Relaxed structures from a DFT study of Ti(CH3CH(CH3)O)4 adsorbed on Al-terminated γ-TiAl(110)

They can include metastable forms and reference structures, such as a clean host or a free molecule. Learned potentials proposed many of the starting structures, and made any amorphous part.

A slab (Al64C12H28O4Ti49), relaxed in rev-vdW-DF2 with the first 64 atoms held:
157
Lattice="13.8647 0 0 -4.3372 13.1689 0 0 0 27.5" pbc="T T F"
Al 5.795 0.823 6
Al 12.727 0.823 6
Al 3.519 2.469 6
Al 10.452 2.469 6
Al 1.244 4.115 6
Al 8.177 4.115 6
Al -1.031 5.761 6
Al 5.901 5.761 6
Al 3.626 7.407 6
Al 10.559 7.407 6
Al 1.351 9.054 6
Al 8.283 9.054 6
Al -0.924 10.7 6
Al 6.008 10.7 6
Al -3.2 12.346 6
Al 3.733 12.346 6
Ti 3.466 0 7.404
Ti 10.399 0 7.404
Ti 1.191 1.646 7.404
Ti 8.123 1.646 7.404
Ti -1.084 3.292 7.404
Ti 5.848 3.292 7.404
Ti 3.573 4.938 7.404
Ti 10.505 4.938 7.404
Ti 1.298 6.584 7.404
Ti 8.23 6.584 7.404
Ti -0.978 8.23 7.404
Ti 5.955 8.23 7.404
Ti -3.253 9.877 7.404
Ti 3.679 9.877 7.404
Ti 1.404 11.523 7.404
Ti 8.337 11.523 7.404
Al 5.795 0.823 8.808
Al 12.727 0.823 8.808
Al 3.519 2.469 8.808
Al 10.452 2.469 8.808
Al 1.244 4.115 8.808
Al 8.177 4.115 8.808
Al -1.031 5.761 8.808
Al 5.901 5.761 8.808
Al 3.626 7.407 8.808
Al 10.559 7.407 8.808
Al 1.351 9.054 8.808
Al 8.283 9.054 8.808
Al -0.924 10.7 8.808
Al 6.008 10.7 8.808
Al -3.2 12.346 8.808
Al 3.733 12.346 8.808
Ti 3.466 0 10.212
Ti 10.399 0 10.212
Ti 1.191 1.646 10.212
Ti 8.123 1.646 10.212
Ti -1.084 3.292 10.212
Ti 5.848 3.292 10.212
Ti 3.573 4.938 10.212
Ti 10.505 4.938 10.212
Ti 1.298 6.584 10.212
Ti 8.23 6.584 10.212
Ti -0.978 8.23 10.212
Ti 5.955 8.23 10.212
Ti -3.253 9.877 10.212
Ti 3.679 9.877 10.212
Ti 1.404 11.523 10.212
Ti 8.337 11.523 10.212
Al 5.789 0.829 11.611
Al 12.71 0.815 11.635
Al 3.497 2.472 11.629
Al 10.447 2.451 11.638
Al 1.23 4.107 11.642
Al 8.169 4.118 11.603
Al -1.035 5.746 11.643
Al 5.892 5.781 11.629
Al 3.63 7.423 11.643
Al 10.568 7.388 11.629
Al 1.365 9.062 11.642
Al 8.291 9.051 11.603
Al -0.902 10.697 11.629
Al 6.013 10.718 11.638
Al -3.194 12.34 11.611
Al 3.75 12.354 11.635
Ti 3.466 0 13.029
Ti 8.114 1.646 13.007
Ti 5.817 3.312 13.008
Ti 8.23 6.584 13.021
Ti -3.222 9.857 13.008
Ti 8.346 11.523 13.008
Ti 1.137 1.607 13.074
Ti 12.755 3.257 13.078
Ti 10.483 4.874 13.076
Ti 3.551 4.954 13.055
Ti 1.297 6.584 13.069
Ti -0.956 8.215 13.055
Ti 5.977 8.295 13.076
Ti 3.705 9.912 13.079
Ti 1.459 11.562 13.074
Ti 10.398 0 13.185
Al 5.771 0.875 14.315
Al 3.494 2.475 14.344
Al 8.123 4.132 14.286
Al 5.889 5.785 14.342
Al 10.571 7.384 14.342
Al 8.337 9.037 14.286
Al -0.899 10.694 14.344
Al -3.176 12.294 14.315
Al 1.222 4.098 14.375
Al -1.044 5.733 14.376
Al 3.639 7.436 14.376
Al 1.373 9.071 14.375
Al 12.756 0.769 14.545
Al 3.704 12.4 14.545
Al 10.391 2.508 14.563
Al 6.069 10.661 14.564
Ti 10.398 0 15.96
O 10.122 1.983 16.346
O 6.338 11.186 16.347
O 12.382 0.399 16.359
O 4.077 12.77 16.359
H 1.005 1.49 16.544
H 1.586 11.686 16.542
H 7.812 3.637 16.81
H 10.114 4.672 16.849
H 6.343 8.498 16.849
H 8.647 9.53 16.809
H 7.628 1.903 17.159
H 8.832 11.264 17.158
H 12.615 2.208 17.325
H 3.839 10.959 17.322
C 0.58 1.084 17.473
C 12.924 1.156 17.47
C 9.632 2.668 17.53
C 8.116 2.827 17.494
C 8.344 10.34 17.493
C 6.828 10.5 17.53
C 3.533 12.012 17.47
C 2.012 12.089 17.472
H 0.921 0.042 17.586
H 1.675 13.132 17.586
C 10.336 4.008 17.701
C 6.123 9.161 17.701
H 11.427 3.891 17.766
H 5.032 9.28 17.767
H 0.977 1.672 18.316
H 1.613 11.503 18.315
H 9.889 2.021 18.387
H 6.573 11.148 18.387
H 7.746 3.091 18.498
H 8.714 10.075 18.497
H 9.982 4.497 18.622
H 6.476 8.672 18.621
H 11.261 0.617 18.78
C 12.36 0.635 18.785
C 4.099 12.529 18.785
H 5.198 12.542 18.78
H 8.075 0.379 18.989
H 8.388 12.786 18.988
H 12.675 1.284 19.615
H 3.78 11.88 19.614

A slab (Al64C12H28O4Ti49), relaxed in rev-vdW-DF2 with the first 64 atoms held:
157
Lattice="13.8647 0 0 -4.3372 13.1689 0 0 0 27.5" pbc="T T F"
Al 5.795 0.823 6
Al 12.727 0.823 6
Al 3.519 2.469 6
Al 10.452 2.469 6
Al 1.244 4.115 6
Al 8.177 4.115 6
Al -1.031 5.761 6
Al 5.901 5.761 6
Al 3.626 7.407 6
Al 10.559 7.407 6
Al 1.351 9.054 6
Al 8.283 9.054 6
Al -0.924 10.7 6
Al 6.008 10.7 6
Al -3.2 12.346 6
Al 3.733 12.346 6
Ti 3.466 0 7.404
Ti 10.399 0 7.404
Ti 1.191 1.646 7.404
Ti 8.123 1.646 7.404
Ti -1.084 3.292 7.404
Ti 5.848 3.292 7.404
Ti 3.573 4.938 7.404
Ti 10.505 4.938 7.404
Ti 1.298 6.584 7.404
Ti 8.23 6.584 7.404
Ti -0.978 8.23 7.404
Ti 5.955 8.23 7.404
Ti -3.253 9.877 7.404
Ti 3.679 9.877 7.404
Ti 1.404 11.523 7.404
Ti 8.337 11.523 7.404
Al 5.795 0.823 8.808
Al 12.727 0.823 8.808
Al 3.519 2.469 8.808
Al 10.452 2.469 8.808
Al 1.244 4.115 8.808
Al 8.177 4.115 8.808
Al -1.031 5.761 8.808
Al 5.901 5.761 8.808
Al 3.626 7.407 8.808
Al 10.559 7.407 8.808
Al 1.351 9.054 8.808
Al 8.283 9.054 8.808
Al -0.924 10.7 8.808
Al 6.008 10.7 8.808
Al -3.2 12.346 8.808
Al 3.733 12.346 8.808
Ti 3.466 0 10.212
Ti 10.399 0 10.212
Ti 1.191 1.646 10.212
Ti 8.123 1.646 10.212
Ti -1.084 3.292 10.212
Ti 5.848 3.292 10.212
Ti 3.573 4.938 10.212
Ti 10.505 4.938 10.212
Ti 1.298 6.584 10.212
Ti 8.23 6.584 10.212
Ti -0.978 8.23 10.212
Ti 5.955 8.23 10.212
Ti -3.253 9.877 10.212
Ti 3.679 9.877 10.212
Ti 1.404 11.523 10.212
Ti 8.337 11.523 10.212
Al 5.8 0.835 11.637
Al 12.735 0.804 11.631
Al 3.532 2.478 11.639
Al 10.461 2.467 11.613
Al 1.264 4.114 11.628
Al 8.185 4.134 11.636
Al -1.026 5.754 11.611
Al 5.917 5.772 11.635
Al 3.621 7.414 11.611
Al 10.542 7.397 11.635
Al 8.275 9.035 11.636
Al 1.331 9.055 11.628
Al -0.937 10.691 11.639
Al 5.999 10.702 11.613
Al -3.205 12.334 11.637
Al 3.724 12.364 11.631
Ti 10.398 0 13.031
Ti -1.056 3.271 13.016
Ti 10.517 4.941 13.016
Ti 1.298 6.584 13.026
Ti 5.943 8.228 13.016
Ti 3.651 9.898 13.016
Ti 3.466 0 13.061
Ti 1.214 1.638 13.052
Ti 8.149 1.711 13.076
Ti 5.874 3.323 13.063
Ti 3.624 4.976 13.069
Ti -1.029 8.193 13.069
Ti 10.585 9.846 13.063
Ti 1.381 11.531 13.052
Ti 8.311 11.458 13.076
Ti 8.23 6.584 13.182
Al 12.743 0.797 14.346
Al 10.506 2.458 14.316
Al 1.272 4.113 14.345
Al -1.005 5.71 14.31
Al 3.6 7.459 14.31
Al 1.323 9.056 14.345
Al 5.954 10.711 14.316
Al 3.716 12.372 14.346
Al 5.802 0.842 14.357
Al 3.546 2.489 14.371
Al -0.951 10.68 14.372
Al -3.207 12.327 14.357
Al 8.243 4.095 14.54
Al 8.217 9.074 14.54
Al 5.863 5.785 14.557
Al 10.596 7.384 14.557
Ti 8.23 6.585 15.957
O 8.543 4.602 16.325
O 7.917 8.567 16.325
O 6.267 6.095 16.371
O 10.192 7.074 16.371
H 3.611 5.576 16.529
H -1.016 7.593 16.529
H 7.348 2.101 16.738
H 9.111 11.068 16.738
H 6.241 3.457 17.065
H 11.421 5.593 17.116
H 5.038 7.576 17.116
H 10.219 9.713 17.065
H 9.793 2.312 17.179
H 6.666 10.858 17.179
C 7.128 2.924 17.435
C 5.361 6.555 17.402
C 11.098 6.614 17.402
C 9.332 10.245 17.435
C 4.141 5.646 17.49
C -1.546 7.522 17.49
C 8.323 3.858 17.552
C 8.137 9.311 17.552
H 4.436 4.63 17.794
H -1.841 8.539 17.794
C 9.592 3.101 17.921
C 6.867 10.068 17.922
H 10.464 3.767 17.962
H 5.995 9.402 17.963
H 3.439 6.044 18.24
H -0.844 7.125 18.24
H 8.106 4.604 18.338
H 8.354 8.566 18.338
H 6.897 2.491 18.422
H 9.562 10.679 18.421
H 9.444 6 18.695
C 6.077 6.602 18.746
C 10.383 6.567 18.747
H 7.016 7.169 18.694
H 9.471 2.619 18.904
H 6.989 10.551 18.904
H 6.299 5.583 19.097
H 10.161 7.586 19.097
H 11.025 6.083 19.498
H 5.435 7.087 19.497

A slab (Al64C12H28O4Ti49), relaxed in rev-vdW-DF2 with the first 64 atoms held:
157
Lattice="13.8647 0 0 -4.3372 13.1689 0 0 0 27.5" pbc="T T F"
Al 5.795 0.823 6
Al 12.727 0.823 6
Al 3.519 2.469 6
Al 10.452 2.469 6
Al 1.244 4.115 6
Al 8.177 4.115 6
Al -1.031 5.761 6
Al 5.901 5.761 6
Al 3.626 7.407 6
Al 10.559 7.407 6
Al 1.351 9.054 6
Al 8.283 9.054 6
Al -0.924 10.7 6
Al 6.008 10.7 6
Al -3.2 12.346 6
Al 3.733 12.346 6
Ti 3.466 0 7.404
Ti 10.399 0 7.404
Ti 1.191 1.646 7.404
Ti 8.123 1.646 7.404
Ti -1.084 3.292 7.404
Ti 5.848 3.292 7.404
Ti 3.573 4.938 7.404
Ti 10.505 4.938 7.404
Ti 1.298 6.584 7.404
Ti 8.23 6.584 7.404
Ti -0.978 8.23 7.404
Ti 5.955 8.23 7.404
Ti -3.253 9.877 7.404
Ti 3.679 9.877 7.404
Ti 1.404 11.523 7.404
Ti 8.337 11.523 7.404
Al 5.795 0.823 8.808
Al 12.727 0.823 8.808
Al 3.519 2.469 8.808
Al 10.452 2.469 8.808
Al 1.244 4.115 8.808
Al 8.177 4.115 8.808
Al -1.031 5.761 8.808
Al 5.901 5.761 8.808
Al 3.626 7.407 8.808
Al 10.559 7.407 8.808
Al 1.351 9.054 8.808
Al 8.283 9.054 8.808
Al -0.924 10.7 8.808
Al 6.008 10.7 8.808
Al -3.2 12.346 8.808
Al 3.733 12.346 8.808
Ti 3.466 0 10.212
Ti 10.399 0 10.212
Ti 1.191 1.646 10.212
Ti 8.123 1.646 10.212
Ti -1.084 3.292 10.212
Ti 5.848 3.292 10.212
Ti 3.573 4.938 10.212
Ti 10.505 4.938 10.212
Ti 1.298 6.584 10.212
Ti 8.23 6.584 10.212
Ti -0.978 8.23 10.212
Ti 5.955 8.23 10.212
Ti -3.253 9.877 10.212
Ti 3.679 9.877 10.212
Ti 1.404 11.523 10.212
Ti 8.337 11.523 10.212
Al 5.807 0.829 11.639
Al 12.733 0.822 11.604
Al 3.543 2.465 11.63
Al 10.457 2.49 11.639
Al 1.251 4.109 11.61
Al 8.193 4.126 11.638
Al -1.048 5.754 11.635
Al 5.897 5.766 11.618
Al 3.607 7.408 11.63
Al 10.554 7.392 11.638
Al 1.34 9.042 11.64
Al 8.276 9.057 11.599
Al -0.929 10.684 11.638
Al 5.998 10.719 11.63
Al -3.193 12.328 11.627
Al 3.736 12.361 11.644
Ti 1.221 1.628 13.008
Ti -1.076 3.296 13.006
Ti 3.574 4.933 13.031
Ti 8.223 6.586 13.016
Ti 5.928 8.249 13.013
Ti 8.333 11.527 13.021
Ti 10.418 0.07 13.081
Ti 8.15 1.685 13.076
Ti 5.906 3.331 13.08
Ti 1.247 6.542 13.073
Ti -0.996 8.2 13.07
Ti 10.591 9.821 13.07
Ti 3.659 9.887 13.055
Ti 1.399 11.511 13.064
Ti -0.856 13.146 13.05
Ti 10.501 4.945 13.189
Al 12.78 0.81 14.29
Al 3.548 2.458 14.345
Al 1.268 4.062 14.314
Al 5.876 5.805 14.332
Al 3.604 7.41 14.346
Al 8.235 9.076 14.276
Al 5.995 10.724 14.341
Al -3.192 12.324 14.343
Al 5.809 0.828 14.355
Al 1.33 9.03 14.377
Al -0.938 10.669 14.374
Al 3.739 12.371 14.371
Al -0.997 5.712 14.538
Al 10.516 2.439 14.57
Al 8.138 4.17 14.575
Al 10.511 7.463 14.555
Ti 10.507 4.963 15.956
O 10.789 2.977 16.344
O -1.369 5.333 16.347
O 10.262 6.963 16.346
O 8.547 4.565 16.381
H 1.161 6.304 16.608
H 7.777 2.005 16.682
H 6.308 2.99 16.848
H 8.22 9.01 16.767
H 10.743 0.322 16.92
H 13.07 1.312 16.85
H 7.717 7.297 16.872
H 10.63 9.577 16.941
H -0.58 3.052 17.149
C 7.253 2.712 17.34
H -1.073 7.133 17.302
C 8.309 8.081 17.358
C 12.785 2.146 17.513
C 11.272 2.328 17.549
C 0.688 5.921 17.524
C -0.827 6.069 17.469
C 9.772 7.675 17.511
C 8.093 3.948 17.617
H 0.975 4.865 17.65
C 10.55 1.004 17.764
C 10.64 8.893 17.805
H 9.465 1.142 17.854
H 6.45 5.335 17.879
H -2.183 8.621 18.02
H 8.997 3.647 18.18
H 7.015 2.202 18.287
H 7.875 8.297 18.348
H 11.024 3.009 18.385
C 7.316 4.961 18.447
H 1.085 6.491 18.379
H 9.846 6.966 18.356
H 13.156 1.904 18.522
H 10.919 0.526 18.685
H 11.297 5.585 18.701
H 7.94 5.815 18.738
H 10.236 9.432 18.676
C -1.468 5.591 18.766
H -1.129 4.575 19.015
H 6.945 4.48 19.365
H -1.189 6.258 19.596

A slab (Al64C12H28O4Ti49), relaxed in rev-vdW-DF2 with the first 64 atoms held:
157
Lattice="13.8647 0 0 -4.3372 13.1689 0 0 0 27.5" pbc="T T F"
Al 5.795 0.823 6
Al 12.727 0.823 6
Al 3.519 2.469 6
Al 10.452 2.469 6
Al 1.244 4.115 6
Al 8.177 4.115 6
Al -1.031 5.761 6
Al 5.901 5.761 6
Al 3.626 7.407 6
Al 10.559 7.407 6
Al 1.351 9.054 6
Al 8.283 9.054 6
Al -0.924 10.7 6
Al 6.008 10.7 6
Al -3.2 12.346 6
Al 3.733 12.346 6
Ti 3.466 0 7.404
Ti 10.399 0 7.404
Ti 1.191 1.646 7.404
Ti 8.123 1.646 7.404
Ti -1.084 3.292 7.404
Ti 5.848 3.292 7.404
Ti 3.573 4.938 7.404
Ti 10.505 4.938 7.404
Ti 1.298 6.584 7.404
Ti 8.23 6.584 7.404
Ti -0.978 8.23 7.404
Ti 5.955 8.23 7.404
Ti -3.253 9.877 7.404
Ti 3.679 9.877 7.404
Ti 1.404 11.523 7.404
Ti 8.337 11.523 7.404
Al 5.795 0.823 8.808
Al 12.727 0.823 8.808
Al 3.519 2.469 8.808
Al 10.452 2.469 8.808
Al 1.244 4.115 8.808
Al 8.177 4.115 8.808
Al -1.031 5.761 8.808
Al 5.901 5.761 8.808
Al 3.626 7.407 8.808
Al 10.559 7.407 8.808
Al 1.351 9.054 8.808
Al 8.283 9.054 8.808
Al -0.924 10.7 8.808
Al 6.008 10.7 8.808
Al -3.2 12.346 8.808
Al 3.733 12.346 8.808
Ti 3.466 0 10.212
Ti 10.399 0 10.212
Ti 1.191 1.646 10.212
Ti 8.123 1.646 10.212
Ti -1.084 3.292 10.212
Ti 5.848 3.292 10.212
Ti 3.573 4.938 10.212
Ti 10.505 4.938 10.212
Ti 1.298 6.584 10.212
Ti 8.23 6.584 10.212
Ti -0.978 8.23 10.212
Ti 5.955 8.23 10.212
Ti -3.253 9.877 10.212
Ti 3.679 9.877 10.212
Ti 1.404 11.523 10.212
Ti 8.337 11.523 10.212
Al 5.786 0.813 11.637
Al 12.719 0.825 11.61
Al 3.515 2.453 11.638
Al 10.442 2.49 11.629
Al 1.25 4.097 11.627
Al 8.18 4.131 11.643
Al -1.027 5.758 11.602
Al 5.912 5.769 11.639
Al 3.647 7.404 11.631
Al 10.563 7.425 11.64
Al 1.357 9.046 11.613
Al 8.302 9.067 11.637
Al -0.938 10.687 11.636
Al 6.005 10.709 11.613
Al -3.202 12.327 11.635
Al 3.714 12.348 11.631
Ti 10.372 0.024 13.016
Ti 12.775 3.29 13.022
Ti 1.323 6.565 13.014
Ti -0.973 8.222 13.014
Ti 3.683 9.875 13.03
Ti 8.341 11.536 13.014
Ti 1.172 1.587 13.065
Ti 8.107 1.664 13.055
Ti 5.844 3.286 13.062
Ti 3.584 4.914 13.05
Ti 10.522 5.005 13.083
Ti 8.254 6.623 13.072
Ti 6.013 8.276 13.076
Ti 1.355 11.478 13.076
Ti -0.888 13.134 13.063
Ti -3.246 9.875 13.188
Al 12.671 0.832 14.307
Al 1.25 4.091 14.341
Al -0.984 5.741 14.287
Al 3.654 7.396 14.343
Al 1.382 9.004 14.318
Al 5.984 10.749 14.313
Al 3.706 12.351 14.348
Al 5.779 0.805 14.362
Al 3.506 2.435 14.372
Al 10.44 2.498 14.35
Al 8.182 4.146 14.376
Al 5.914 5.77 14.354
Al 8.251 9.116 14.539
Al 10.607 7.363 14.59
Al -0.872 10.647 14.553
Al -3.232 12.383 14.553
Ti -3.252 9.893 15.958
O 8.619 9.577 16.325
O -1.267 10.214 16.336
O 10.826 7.907 16.378
O -3.4 11.912 16.367
H 0.568 1.426 16.534
H 6.359 7.947 16.665
H -0.517 7.185 16.756
H 0.617 12.228 16.834
H -1.4 5.631 16.899
H 7.886 7.07 16.901
H 8.672 12.595 17.121
H -1.06 12.755 17.099
H 1.292 9.857 17.199
H 6.135 10.327 17.204
C 7.222 7.827 17.338
C -1.21 6.605 17.383
C -4.121 12.619 17.403
C 0.672 0.902 17.496
H 10.03 5.633 17.538
C 7.929 9.161 17.532
C -0.255 12.127 17.499
C 11.344 7.346 17.608
C -0.68 10.668 17.585
H 1.725 0.964 17.808
C 0.5 9.78 17.962
C 6.933 10.234 17.958
H 0.209 8.728 18.06
H 7.407 11.215 18.08
H 0.057 1.432 18.241
H -0.723 6.397 18.349
C 10.316 6.423 18.251
H 6.854 7.456 18.308
H -2.33 8.205 18.283
H 8.702 9.049 18.317
H -1.465 10.559 18.356
H 0.028 12.496 18.497
H 9.413 6.961 18.56
H 9.725 10.843 18.682
C -3.924 11.92 18.743
H 6.464 9.95 18.913
H 0.923 10.115 18.922
H 10.753 5.943 19.14
H -2.89 12.052 19.095
H 9.268 12.353 19.499
